Relaxed point defects in Ru4SeS7 (Pm)

Each is one defect in a periodic cell, named by the atoms that it adds and removes. Nearby atoms may have rearranged, and its site needn't be the most stable one. Unless it was free, the lattice is the bulk crystal's, which may come from another functional.

One interstitial Ru atom (Ru25S42Se6, charge +1, atomic moments summing to 0.8 μB), loosely relaxed in r2SCAN:
73
Lattice="-4.6349 7.2033 -5.7206 -4.6349 -7.2033 -5.7206 -4.5654 0 11.3609" pbc="T T T"
Se -8.332 -0.004 -9.268
Ru -6.968 1.895 -8.551
S -10.247 -0.036 -7.905
S -8.208 1.799 -6.594
S -7.842 -1.793 -6.399
Ru -6.811 3.597 -6.297
Ru -9.307 -0.021 -5.778
Ru -4.631 -3.602 -5.708
S -6.034 -5.426 -5.057
S -6.032 -1.781 -5.057
S -5.836 1.91 -4.922
S -5.837 5.276 -4.921
S -8.307 -3.598 -3.551
S -3.73 -3.596 -3.569
Se -8.329 0.049 -3.574
S -8.375 3.6 -3.558
Se -3.697 0.011 -3.547
S -3.562 3.605 -3.471
Ru -6.926 -5.396 -2.881
Ru -6.922 -1.802 -2.878
Ru -2.321 -1.881 -2.836
Ru -6.873 1.864 -2.828
Ru -6.871 5.343 -2.821
S -5.623 -3.601 -2.246
S -10.183 0.025 -2.201
S -5.611 0.038 -2.184
S -5.486 3.603 -2.142
S -3.572 -1.788 -0.881
S -7.863 -5.418 -0.718
S -7.86 -1.778 -0.717
S -7.833 1.827 -0.715
S -3.21 1.806 -0.678
S -7.839 5.388 -0.719
Ru -4.834 -3.608 -0.123
Ru -9.243 0.027 -0.075
Ru -4.677 0.029 -0.061
Ru -9.191 3.599 -0.053
Ru -9.201 -3.602 -0.036
Ru -4.589 3.607 -0.008
S -10.566 -1.781 0.627
S -10.615 1.812 0.614
S -5.988 1.826 0.644
S -5.983 5.378 0.643
S -6.098 -5.437 0.652
S -6.096 -1.767 0.651
Se -8.306 0.032 2.139
Se -3.694 -0.048 2.141
S -8.155 3.598 2.058
S -8.299 -3.598 2.154
Ru -6.915 -5.374 2.843
Ru -11.464 -1.803 2.823
Ru -6.912 -1.824 2.841
Ru -6.832 1.826 2.819
Ru -6.829 5.378 2.818
S -9.952 3.61 3.409
S -10.072 -3.601 3.486
S -5.488 -3.602 3.497
S -5.546 -0.023 3.517
S -10.165 0.055 3.52
S -5.436 3.601 3.505
S -7.829 -5.389 4.991
S -7.822 -1.81 4.99
S -7.713 1.787 4.981
S -7.715 5.427 4.983
Ru -9.193 0.009 5.609
Ru -4.607 -0.026 5.645
Ru -9.191 7.197 5.607
Ru -8.9 3.603 5.754
S -5.978 -1.818 6.333
S -5.932 1.775 6.349
Se -3.671 -0.029 7.859
Ru -6.832 1.811 8.542
S -5.53 -0.051 9.238

One interstitial Ru atom (Ru25S42Se6, charge +3, atomic moments summing to 0.9 μB), loosely relaxed in r2SCAN:
73
Lattice="-4.6349 7.2033 -5.7206 -4.6349 -7.2033 -5.7206 -4.5654 0 11.3609" pbc="T T T"
Se -8.193 0.078 -9.404
S -10.456 -0.029 -7.789
S -7.855 -1.792 -6.433
S -7.722 1.842 -6.302
Ru -9.299 0.049 -5.799
S -6.094 -5.414 -5.078
S -6.037 -1.785 -5.089
S -6.008 5.378 -5.08
S -5.882 1.804 -4.981
S -3.626 -3.701 -3.699
S -8.385 -3.569 -3.581
Se -8.331 0.035 -3.575
S -8.307 3.588 -3.553
Se -3.687 -0.052 -3.548
S -3.672 3.616 -3.537
Ru -6.921 -1.811 -2.889
Ru -6.851 1.839 -2.869
Ru -6.884 5.362 -2.893
Ru -7.084 -5.373 -2.778
Ru -4.547 -5.362 -2.229
S -10.193 0.019 -2.212
S -5.565 -0.014 -2.193
S -5.467 3.611 -2.204
S -5.823 -3.544 -2.02
S -7.942 -5.394 -0.671
S -3.215 -1.858 -0.711
S -7.869 -1.799 -0.718
S -7.794 1.82 -0.726
S -3.224 1.812 -0.694
S -7.84 5.39 -0.725
Ru -9.223 0.008 -0.106
Ru -4.642 -0.029 -0.082
Ru -9.192 3.602 -0.076
Ru -9.236 -3.594 -0.046
Ru -4.652 -3.637 -0.017
Ru -4.619 3.619 -0.032
S -10.612 -1.785 0.593
S -6.021 -1.799 0.638
S -10.518 1.821 0.557
S -5.998 1.792 0.617
S -6.001 5.4 0.634
S -6.036 -5.409 0.674
S -8.304 -3.597 2.127
Se -8.276 -0.008 2.108
Se -3.749 -0.044 2.119
S -8.22 3.622 2.109
Ru -11.254 1.91 2.723
Ru -6.898 -5.37 2.822
Ru -11.493 -1.815 2.796
Ru -6.876 -1.847 2.814
Ru -6.862 1.83 2.812
Ru -6.857 5.391 2.811
S -10.104 -3.602 3.443
S -5.468 -3.613 3.486
S -10.122 -0.011 3.481
S -5.572 -0.022 3.511
S -9.944 3.624 3.485
S -5.486 3.615 3.495
S -7.833 -5.383 4.931
S -7.806 -1.84 4.954
S -7.758 1.815 4.981
S -7.779 5.417 4.966
Ru -9.199 -3.618 5.591
Ru -9.182 -0.008 5.603
Ru -4.62 -0.015 5.631
Ru -9.139 3.613 5.649
S -5.98 -1.849 6.303
S -5.991 1.788 6.33
Se -3.684 -0.01 7.837
Ru -6.845 -1.938 8.507
Ru -6.872 1.815 8.508
S -5.562 -0.037 9.184
Ru -4.573 0.008 11.282

One interstitial Ru atom (Ru25S42Se6, charge -1, atomic moments summing to 0.9 μB), loosely relaxed in r2SCAN:
73
Lattice="-4.6349 7.2033 -5.7206 -4.6349 -7.2033 -5.7206 -4.5654 0 11.3609" pbc="T T T"
Se -8.332 0.006 -9.289
S -10.235 -0.014 -7.893
S -8.16 1.819 -6.616
S -7.851 -1.792 -6.403
Ru -9.313 -0.013 -5.776
Ru -6.924 3.569 -5.818
S -6.024 -5.423 -5.07
S -6.024 -1.786 -5.065
S -5.764 1.832 -4.869
S -5.766 5.35 -4.867
S -8.236 3.604 -3.677
S -8.304 -3.6 -3.558
S -3.708 -3.597 -3.597
Se -3.698 0.007 -3.567
Se -8.32 0.054 -3.585
S -3.577 3.606 -3.472
Ru -6.915 -5.389 -2.893
Ru -6.92 -1.809 -2.888
Ru -6.848 1.83 -2.8
Ru -6.845 5.372 -2.795
S -5.614 -3.596 -2.264
S -10.185 0.025 -2.211
S -5.597 0.011 -2.172
S -5.478 3.599 -2.128
S -3.491 -1.814 -0.892
S -7.866 -5.417 -0.735
S -7.866 -1.772 -0.732
S -7.845 1.832 -0.717
S -3.216 1.8 -0.686
S -7.847 5.384 -0.718
Ru -9.206 -3.6 -0.051
Ru -4.869 -3.6 -0.147
Ru -9.25 0.026 -0.083
Ru -4.674 0.013 -0.056
Ru -9.21 3.602 -0.046
Ru -4.588 3.602 0
S -6.077 -5.429 0.638
S -10.574 -1.785 0.621
S -6.079 -1.775 0.641
S -10.596 1.821 0.614
S -5.992 1.814 0.65
S -5.987 5.383 0.652
S -8.294 -3.596 2.136
Se -8.305 0.027 2.127
Se -3.677 -0.049 2.133
S -8.222 3.603 2.113
Ru -11.541 1.846 2.744
Ru -6.912 -5.37 2.821
Ru -11.48 -1.809 2.814
Ru -6.908 -1.828 2.822
Ru -6.839 1.828 2.824
Ru -6.846 5.377 2.822
S -10.08 -3.598 3.471
S -5.505 -3.606 3.506
S -10.179 0.048 3.497
S -5.547 -0.025 3.505
S -5.454 3.605 3.499
S -10.101 3.617 3.562
S -7.82 -5.379 4.964
S -7.812 -1.817 4.963
S -7.731 1.791 4.966
S -7.734 5.425 4.97
Ru -9.203 -3.601 5.63
Ru -9.187 -0.004 5.591
Ru -4.608 -0.022 5.631
Ru -8.933 3.605 5.766
S -5.961 -1.826 6.33
S -5.939 1.781 6.339
Se -3.671 -0.021 7.842
Ru -6.905 -1.824 8.453
Ru -6.841 1.822 8.53
S -5.543 -0.043 9.208
Ru -4.55 0.004 11.305

One interstitial Ru atom (Ru25S42Se6, charge -3, atomic moments summing to 0.8 μB), loosely relaxed in r2SCAN:
73
Lattice="-4.6349 7.2033 -5.7206 -4.6349 -7.2033 -5.7206 -4.5654 0 11.3609" pbc="T T T"
Se -8.369 -0.032 -9.326
S -10.253 -0.027 -7.926
S -8.087 1.831 -6.654
Ru -5.855 1.794 -6.715
S -7.875 -1.785 -6.418
Ru -9.317 -0.004 -5.824
S -6.029 -5.407 -5.07
S -5.981 -1.816 -5.032
S -5.971 5.371 -5.022
S -5.611 1.824 -4.582
S -8.298 -3.591 -3.551
S -3.775 -3.528 -3.625
Se -8.305 0.048 -3.617
S -8.29 3.571 -3.595
Se -3.652 -0.001 -3.496
S -3.591 3.626 -3.471
Ru -6.915 -5.368 -2.881
Ru -6.913 -1.82 -2.862
Ru -6.907 5.362 -2.864
Ru -2.308 -1.829 -2.845
Ru -6.91 1.839 -2.764
S -5.557 -3.571 -2.211
S -10.193 0.001 -2.228
S -5.588 -0.019 -2.127
S -5.503 3.632 -2.117
S -7.84 -5.386 -0.733
S -7.839 -1.791 -0.727
S -3.242 -1.82 -0.705
S -7.857 1.808 -0.703
S -3.218 1.822 -0.68
S -7.841 5.379 -0.731
Ru -4.655 -3.582 -0.069
Ru -9.227 -0.001 -0.107
Ru -9.196 3.582 -0.078
Ru -9.188 -3.588 -0.044
Ru -4.631 0.003 -0.043
Ru -4.605 3.613 0.01
S -6.01 -5.4 0.6
S -10.571 -1.781 0.625
S -5.987 -1.8 0.643
S -10.593 1.8 0.552
S -5.967 1.808 0.675
S -5.981 5.392 0.655
S -8.246 -3.594 2.099
Se -8.265 -0.012 2.097
Se -3.683 -0.009 2.149
S -8.241 3.601 2.085
Ru -11.694 1.925 2.468
Ru -6.894 -5.373 2.766
Ru -11.477 -1.823 2.816
Ru -6.856 -1.846 2.809
Ru -6.872 1.831 2.814
Ru -6.865 5.369 2.808
S -10.18 3.572 3.366
S -10.07 -3.598 3.461
S -5.465 -3.62 3.473
S -10.144 -0.065 3.525
S -5.561 -0.003 3.525
S -5.483 3.601 3.523
S -7.846 -5.396 4.882
S -7.89 1.813 4.931
S -7.839 5.397 4.946
S -7.772 -1.866 4.958
Ru -9.219 -3.614 5.601
Ru -4.579 -0.021 5.627
Ru -9.06 -0.152 5.688
Ru -9.016 3.689 5.836
S -5.942 -1.839 6.332
S -5.887 1.793 6.377
Se -3.648 -0.017 7.818
Ru -6.819 1.837 8.55
S -5.531 -0.024 9.195
Ru -4.607 -0.011 11.288

One interstitial Se atom (Ru24S42Se7, charge +2), loosely relaxed in r2SCAN:
73
Lattice="-4.6349 7.2033 -5.7206 -4.6349 -7.2033 -5.7206 -4.5654 0 11.3609" pbc="T T T"
Se -8.329 -0.018 -9.256
S -10.238 -0.031 -7.914
S -7.859 -1.831 -6.419
S -7.89 1.67 -6.426
Ru -9.312 -0.071 -5.791
Ru -4.636 -3.631 -5.721
S -6.026 -5.428 -5.057
S -6.043 -1.837 -5.067
S -6.015 1.752 -5.043
S -5.748 5.34 -4.87
S -8.331 -3.619 -3.566
S -3.71 -3.645 -3.559
Se -8.357 -0.031 -3.582
Se -3.732 0.012 -3.595
S -8.378 3.547 -3.53
S -3.647 3.562 -3.528
Ru -6.921 -5.403 -2.888
Ru -6.926 -1.857 -2.874
Ru -6.927 1.813 -2.882
Ru -6.897 5.341 -2.896
S -5.555 -3.647 -2.198
S -10.198 -0.026 -2.211
S -5.66 0.004 -2.217
S -5.515 3.575 -2.198
S -2.982 -0.714 -0.857
S -7.875 -5.436 -0.741
Se -2.817 -2.833 -0.678
S -7.837 -1.836 -0.721
S -7.874 1.817 -0.728
S -3.245 1.94 -0.711
S -7.865 5.368 -0.734
Ru -9.216 -3.633 -0.056
Ru -9.247 -0.021 -0.093
Ru -4.756 0.119 -0.108
Ru -9.249 3.582 -0.063
Ru -4.731 -3.758 0.001
Ru -4.642 3.632 -0.028
S -6.103 -5.516 0.628
S -10.588 -1.832 0.608
S -6.006 -1.833 0.59
S -10.618 1.771 0.598
S -6.103 1.861 0.633
S -6.043 5.372 0.621
S -8.287 -3.629 2.124
Se -8.302 -0.018 2.108
Se -3.74 -0.008 2.133
S -8.264 3.582 2.1
Ru -6.895 -5.397 2.824
Ru -11.491 -1.861 2.793
Ru -6.891 -1.856 2.805
Ru -11.493 1.796 2.776
Ru -6.884 1.816 2.808
Ru -6.873 5.35 2.813
S -9.946 3.535 3.396
S -10.07 -3.625 3.455
S -5.509 -3.631 3.5
S -10.163 -0.031 3.463
S -5.578 -0.027 3.492
S -5.469 3.581 3.49
S -7.827 -1.842 4.95
S -7.796 -5.398 4.977
S -7.778 1.758 4.969
S -7.734 5.357 4.989
Ru -9.219 -0.037 5.584
Ru -4.635 -0.031 5.604
Ru -9.164 7.157 5.615
Ru -9.075 3.554 5.681
S -6.004 -1.826 6.295
S -5.977 1.77 6.312
Se -3.648 -0.03 7.801
Ru -6.871 -1.854 8.49
Ru -6.853 1.82 8.496
S -5.436 0 9.143

One interstitial Se atom (Ru24S42Se7, charge +4), loosely relaxed in r2SCAN:
73
Lattice="-4.6349 7.2033 -5.7206 -4.6349 -7.2033 -5.7206 -4.5654 0 11.3609" pbc="T T T"
Se -8.29 -0.058 -9.241
Ru -7.046 -2.22 -8.579
Ru -7.025 1.952 -8.572
S -10.203 -0.021 -7.921
S -7.919 -1.883 -6.398
S -7.938 1.826 -6.412
Ru -9.295 -0.009 -5.799
Ru -4.691 0.03 -5.726
Ru -4.693 3.606 -5.72
S -6.071 5.408 -5.07
S -6.023 -5.396 -5.047
S -6.065 -1.833 -5.03
S -6.111 1.817 -5.046
Se -8.369 -0.013 -3.581
S -3.949 3.509 -3.592
S -8.344 3.613 -3.556
S -8.328 -3.604 -3.547
S -3.8 -3.503 -3.527
Se -3.763 0.057 -3.516
Ru -6.891 -5.365 -2.887
Ru -6.927 -1.822 -2.871
Ru -6.971 1.824 -2.862
Ru -6.919 5.376 -2.875
Ru -2.325 -1.748 -2.84
Ru -2.33 1.984 -2.842
S -5.53 -3.578 -2.187
S -10.22 -0.013 -2.221
S -5.634 0.021 -2.165
S -5.605 3.574 -2.157
S -7.806 -5.394 -0.722
S -7.843 -1.806 -0.731
S -3.246 -1.78 -0.687
S -7.878 1.821 -0.726
S -3.241 1.847 -0.665
S -7.836 5.409 -0.715
Ru -9.191 -3.6 -0.065
Ru -9.261 -0.001 -0.084
Ru -4.654 0.014 -0.068
Ru -4.618 -3.594 -0.023
Ru -0.032 -0.001 -0.019
Ru -9.208 3.605 -0.05
Ru -4.636 3.597 -0.003
S -6.01 -5.408 0.624
S -10.67 -1.908 0.568
S -5.978 -1.808 0.614
S -10.654 1.843 0.577
S -6.006 1.815 0.623
S -6.041 5.401 0.633
Se -8.065 0.017 1.911
S -8.221 -3.611 2.083
Se -3.674 0.015 2.131
S -8.297 3.62 2.115
Ru -6.884 -5.374 2.813
Ru -6.803 -1.824 2.79
Ru -6.839 1.846 2.81
Ru -6.914 5.371 2.825
S -9.995 -3.788 3.534
S -5.456 -3.613 3.487
Se -9.79 -1.094 3.536
S -5.502 0.017 3.493
S -5.46 3.621 3.483
S -10.128 3.747 3.46
S -9.878 1.026 3.55
S -7.783 -5.402 4.987
S -7.708 1.874 5.027
S -7.834 5.38 4.97
S -7.661 -1.817 5.064
Ru -4.605 0.013 5.626
Ru -9.189 -3.614 5.652
S -5.969 1.84 6.32
S -5.955 -1.781 6.352
Se -3.687 0.023 7.837
S -5.569 0.043 9.218

One interstitial Se atom (Ru24S42Se7, charge +6), loosely relaxed in r2SCAN:
73
Lattice="-4.6349 7.2033 -5.7206 -4.6349 -7.2033 -5.7206 -4.5654 0 11.3609" pbc="T T T"
Se -8.292 -0.08 -9.241
Ru -7.068 -2.257 -8.55
Ru -6.986 1.931 -8.584
S -10.198 -0.032 -7.918
S -7.916 -1.893 -6.39
S -7.927 1.817 -6.42
Ru -9.287 -0.021 -5.792
Ru -4.684 0.041 -5.768
Ru -4.628 -3.629 -5.707
Ru -4.718 3.602 -5.72
S -6.133 1.804 -5.068
S -6.095 5.418 -5.069
S -6.013 -5.422 -5.046
S -6.049 -1.834 -5.019
S -8.263 -3.602 -3.574
Se -8.37 -0.032 -3.58
S -3.97 3.494 -3.593
S -8.358 3.619 -3.564
S -3.787 -3.539 -3.522
Se -3.773 0.062 -3.527
Ru -6.875 -5.37 -2.884
Ru -6.904 -1.815 -2.865
Ru -6.99 1.823 -2.863
Ru -6.941 5.379 -2.868
Ru -2.346 -1.756 -2.833
Ru -2.331 1.973 -2.848
S -5.509 -3.585 -2.19
S -10.233 -0.054 -2.208
S -5.632 0.035 -2.165
S -5.614 3.575 -2.175
S -7.776 -5.392 -0.705
S -7.805 -1.787 -0.703
S -3.262 -1.776 -0.679
S -7.896 1.849 -0.75
S -3.231 1.84 -0.666
S -7.847 5.412 -0.721
Ru -9.242 0.027 -0.076
Ru -4.653 0.027 -0.061
Ru -9.249 3.625 -0.06
Ru -9.169 -3.592 -0.048
Ru -4.628 -3.593 -0.021
Ru -4.632 3.597 -0.017
S -5.997 -5.422 0.625
S -10.665 -1.904 0.593
S -5.985 -1.783 0.62
S -10.674 1.833 0.56
S -6.016 1.861 0.592
S -6.036 5.365 0.615
Se -8.035 0.154 1.936
S -8.41 3.642 2.049
S -8.209 -3.612 2.094
Se -3.689 0.036 2.138
Ru -6.883 -5.397 2.813
Ru -6.827 -1.759 2.804
Ru -6.834 2.122 2.792
Ru -6.895 5.181 2.826
S -9.995 -3.819 3.544
S -5.476 -3.594 3.468
Se -9.788 -1.206 3.55
S -5.526 0.082 3.515
S -9.84 0.908 3.494
S -10.185 3.73 3.479
S -5.32 3.65 3.54
S -7.787 -5.416 4.988
S -7.721 1.946 5.018
S -7.829 5.328 4.991
S -7.671 -1.803 5.074
Ru -4.602 0.029 5.637
S -5.967 1.858 6.327
S -5.984 -1.756 6.353
Se -3.661 -0.017 7.844
S -5.568 0.018 9.219
Ru -4.589 -0.018 11.33

One interstitial Se atom (Ru24S42Se7, charge -2), loosely relaxed in r2SCAN:
73
Lattice="-4.6349 7.2033 -5.7206 -4.6349 -7.2033 -5.7206 -4.5654 0 11.3609" pbc="T T T"
Se -8.32 0.009 -9.282
S -10.252 -0.015 -7.9
S -8.184 1.771 -6.645
S -7.86 -1.798 -6.41
Ru -9.347 -0.041 -5.789
Se -6.925 3.573 -5.72
S -6.019 -5.413 -5.067
S -6.019 -1.794 -5.068
S -5.695 1.77 -4.822
S -5.695 5.428 -4.828
S -8.311 -3.598 -3.572
S -3.699 -3.598 -3.594
Se -3.682 -0.003 -3.56
Se -8.324 0.054 -3.602
S -8.354 3.603 -3.583
S -3.569 3.605 -3.477
Ru -6.935 -5.389 -2.901
Ru -6.93 -1.813 -2.899
Ru -6.869 1.831 -2.794
Ru -6.869 5.37 -2.794
S -5.617 -3.601 -2.264
S -10.186 0.018 -2.216
S -5.616 0.013 -2.181
S -5.49 3.602 -2.141
S -3.537 -1.764 -0.917
S -7.876 -5.418 -0.74
S -7.874 -1.775 -0.741
S -7.85 1.843 -0.719
S -3.228 1.811 -0.687
S -7.856 5.375 -0.721
Ru -4.906 -3.604 -0.151
Ru -9.24 0.032 -0.091
Ru -4.712 0.045 -0.071
Ru -9.216 -3.6 -0.05
Ru -9.218 3.604 -0.045
Ru -4.606 3.605 -0.009
S -6.085 -5.436 0.623
S -10.567 -1.775 0.622
S -6.085 -1.776 0.623
S -10.59 1.822 0.608
S -5.998 1.823 0.66
S -6.004 5.376 0.657
S -8.288 -3.6 2.127
Se -3.69 -0.052 2.114
Se -8.306 0.025 2.123
S -8.255 3.607 2.121
Ru -11.528 1.838 2.711
Ru -6.91 -5.374 2.808
Ru -11.472 -1.813 2.815
Ru -6.913 -1.829 2.819
Ru -6.844 1.833 2.822
Ru -6.846 5.382 2.837
S -10.078 -3.599 3.472
S -5.498 -3.602 3.517
S -10.172 0.047 3.497
S -5.548 -0.02 3.505
S -10.026 3.602 3.491
S -5.463 3.603 3.502
S -7.812 -1.824 4.95
S -7.81 -5.365 4.954
S -7.721 1.789 4.979
S -7.724 5.432 4.982
Ru -9.153 -7.161 5.594
Ru -9.196 -3.598 5.627
Ru -9.157 -0.035 5.594
Ru -4.607 -0.029 5.634
Ru -8.888 3.608 5.771
S -5.959 -1.83 6.334
S -5.934 1.772 6.344
Se -3.67 -0.016 7.846
Ru -6.894 -1.831 8.439
Ru -6.835 1.821 8.537
S -5.539 -0.045 9.221

One interstitial Se atom (Ru24S42Se7, charge -4), loosely relaxed in r2SCAN:
73
Lattice="-4.6349 7.2033 -5.7206 -4.6349 -7.2033 -5.7206 -4.5654 0 11.3609" pbc="T T T"
Se -8.339 0.041 -9.312
Ru -6.913 1.916 -8.391
S -10.208 -0.02 -7.901
S -7.885 -1.79 -6.436
S -7.858 1.761 -6.352
Ru -9.247 -0.022 -5.766
Ru -4.758 -3.553 -5.726
Ru -4.662 3.58 -5.677
S -6.1 -5.391 -5.051
S -6.014 -1.781 -5.02
S -5.998 1.782 -4.992
S -6.05 5.367 -5.033
S -8.295 -3.611 -3.552
Se -8.288 -0.047 -3.573
S -3.775 -3.612 -3.472
Se -3.722 -0.004 -3.537
S -8.284 3.571 -3.531
S -3.676 3.629 -3.528
Ru -6.928 -5.396 -2.868
Ru -6.854 -1.873 -2.86
Ru -6.918 5.346 -2.861
Ru -2.309 -1.829 -2.829
Ru -6.898 1.813 -2.832
Ru -2.32 1.837 -2.845
S -5.484 -3.649 -2.161
S -10.151 -0.057 -2.18
S -5.589 -0.021 -2.152
S -5.517 3.591 -2.165
S -7.808 -5.458 -0.736
S -7.654 -1.94 -0.697
S -3.247 -1.846 -0.672
S -7.879 1.765 -0.693
S -3.279 1.82 -0.698
S -7.789 5.409 -0.713
Ru -8.964 -0.2 -0.099
Ru -4.637 -0.027 -0.051
Ru -0.273 -0.011 -0.095
Ru -9.099 -3.723 -0.021
Ru -4.561 -3.655 0.032
Ru -9.102 3.646 0.013
Ru -4.606 3.603 -0.013
Se -11.131 0.492 0.145
S -5.931 -5.451 0.688
S -5.917 -1.884 0.678
S -5.965 1.798 0.675
S -5.957 5.393 0.671
S -10.33 -1.98 0.786
S -10.83 2.518 0.819
S -8.207 -3.623 2.115
Se -8.238 -0.012 2.127
Se -3.682 -0.022 2.148
S -8.218 3.608 2.145
Ru -6.896 -5.365 2.782
Ru -6.861 -1.858 2.848
Ru -6.856 1.832 2.849
Ru -6.9 5.366 2.805
Ru -11.446 -1.836 2.851
S -10.163 -3.595 3.518
S -5.467 -3.634 3.538
S -10.153 0.03 3.51
S -5.555 -0.017 3.533
S -10.118 3.633 3.57
S -5.463 3.602 3.55
S -8.293 -5.356 4.657
S -7.994 5.427 4.89
S -7.841 -1.813 4.971
S -7.813 1.827 4.988
Ru -9.21 0.006 5.627
Ru -4.605 -0.018 5.641
S -5.949 -1.786 6.366
S -5.95 1.78 6.354
Se -3.659 -0.016 7.828
S -5.639 -0.022 9.188

One interstitial Se atom (Ru24S42Se7, charge +1, atomic moments summing to 0.9 μB), loosely relaxed in r2SCAN:
73
Lattice="-4.6349 7.2033 -5.7206 -4.6349 -7.2033 -5.7206 -4.5654 0 11.3609" pbc="T T T"
Se -8.331 -0.018 -9.261
S -10.241 -0.031 -7.908
S -7.862 -1.828 -6.422
S -7.893 1.675 -6.427
Ru -9.309 -0.065 -5.793
S -6.025 -5.425 -5.059
S -6.041 -1.842 -5.071
S -6.006 1.749 -5.043
S -5.708 5.315 -4.819
S -8.33 -3.616 -3.559
S -3.708 -3.637 -3.561
Se -8.356 -0.033 -3.585
Se -3.732 0.011 -3.606
S -8.376 3.555 -3.525
S -3.641 3.558 -3.525
Ru -6.924 -5.405 -2.89
Ru -6.919 -1.856 -2.877
Ru -6.932 1.813 -2.886
Ru -6.896 5.337 -2.851
S -5.547 -3.648 -2.196
S -10.201 -0.027 -2.213
S -5.661 0.013 -2.223
S -5.521 3.57 -2.18
S -3.008 -0.714 -0.892
S -7.87 -5.444 -0.74
S -7.835 -1.829 -0.726
S -7.875 1.813 -0.729
S -3.253 1.939 -0.712
S -7.874 5.372 -0.733
Se -2.789 -2.787 -0.645
Ru -9.204 -3.635 -0.057
Ru -9.257 -0.02 -0.094
Ru -4.784 0.135 -0.108
Ru -9.245 3.58 -0.066
Ru -4.713 -3.751 0
Ru -4.636 3.633 -0.02
S -6.099 -5.507 0.628
S -10.586 -1.839 0.606
S -5.994 -1.826 0.584
S -10.625 1.776 0.598
S -6.105 1.87 0.642
S -6.044 5.372 0.628
S -8.285 -3.63 2.123
Se -8.302 -0.019 2.101
Se -3.735 -0.018 2.12
S -8.271 3.578 2.109
Ru -6.896 -5.399 2.822
Ru -11.489 -1.859 2.789
Ru -6.89 -1.856 2.797
Ru -11.501 1.797 2.778
Ru -6.89 1.814 2.811
Ru -6.87 5.346 2.818
S -9.96 3.55 3.405
S -10.072 -3.624 3.457
S -5.511 -3.633 3.5
S -10.166 -0.031 3.459
S -5.574 -0.024 3.487
S -5.471 3.576 3.496
S -7.828 -1.841 4.94
S -7.808 -5.411 4.969
S -7.781 1.746 4.964
S -7.74 5.355 4.991
Ru -9.195 -3.636 5.638
Ru -9.229 -0.043 5.58
Ru -4.638 -0.035 5.604
Ru -9.172 7.164 5.613
Ru -9.051 3.525 5.695
S -6.001 -1.838 6.281
S -5.973 1.769 6.314
Se -3.652 -0.033 7.804
Ru -6.876 -1.846 8.434
Ru -6.853 1.827 8.496
S -5.448 -0.009 9.144

One interstitial Se atom (Ru24S42Se7, charge +3, atomic moments summing to 1 μB), loosely relaxed in r2SCAN:
73
Lattice="-4.6349 7.2033 -5.7206 -4.6349 -7.2033 -5.7206 -4.5654 0 11.3609" pbc="T T T"
Se -8.301 -0.022 -9.239
Ru -7.065 -2.076 -8.594
Ru -7.01 1.959 -8.568
S -10.212 -0.013 -7.921
S -7.933 -1.859 -6.413
S -7.933 1.829 -6.418
Ru -9.293 -0.004 -5.799
Ru -4.646 -3.607 -5.699
Ru -4.688 0.034 -5.723
Ru -4.683 3.614 -5.722
S -6.029 -5.405 -5.054
S -6.055 5.411 -5.062
S -6.071 -1.824 -5.035
S -6.093 1.826 -5.041
S -8.327 -3.606 -3.558
Se -8.368 -0.004 -3.582
S -3.892 3.514 -3.571
S -8.337 3.606 -3.563
S -3.8 -3.525 -3.531
Se -3.772 0.028 -3.512
Ru -6.897 -5.366 -2.884
Ru -6.942 -1.823 -2.869
Ru -6.958 1.824 -2.864
Ru -6.92 5.371 -2.876
Ru -2.331 -1.776 -2.838
Ru -2.325 1.876 -2.835
S -5.536 -3.577 -2.192
S -10.223 -0.007 -2.222
S -5.637 0.008 -2.164
S -5.577 3.576 -2.177
S -7.818 -5.391 -0.723
S -7.851 -1.815 -0.73
S -3.242 -1.794 -0.684
S -7.871 1.829 -0.73
S -3.241 1.832 -0.671
S -7.836 5.401 -0.716
Ru -9.201 -3.601 -0.062
Ru -9.257 0 -0.094
Ru -4.646 0.008 -0.066
Ru -4.623 -3.597 -0.027
Ru -0.02 0.003 -0.025
Ru -9.215 3.601 -0.049
Ru -4.646 3.597 -0.011
S -6.017 -5.407 0.625
S -10.673 -1.873 0.567
S -5.982 -1.809 0.62
S -10.657 1.835 0.575
S -5.999 1.806 0.624
S -6.036 5.403 0.631
Se -8.083 0.014 1.918
S -8.246 -3.61 2.096
Se -3.675 0.01 2.134
S -8.286 3.614 2.114
Ru -6.889 -5.37 2.813
Ru -6.803 -1.828 2.795
Ru -6.826 1.842 2.809
Ru -6.909 5.37 2.819
S -10.042 -3.769 3.505
S -5.46 -3.614 3.487
Se -9.78 -1.089 3.537
S -5.502 0.007 3.502
S -5.464 3.62 3.485
S -10.117 3.746 3.465
S -9.834 1.069 3.56
S -7.799 -5.384 4.982
S -7.703 1.869 5.04
S -7.826 5.383 4.968
S -7.67 -1.828 5.066
Ru -4.603 0.009 5.634
S -5.972 1.817 6.334
S -5.961 -1.792 6.354
Se -3.686 0.014 7.845
S -5.563 0.018 9.216
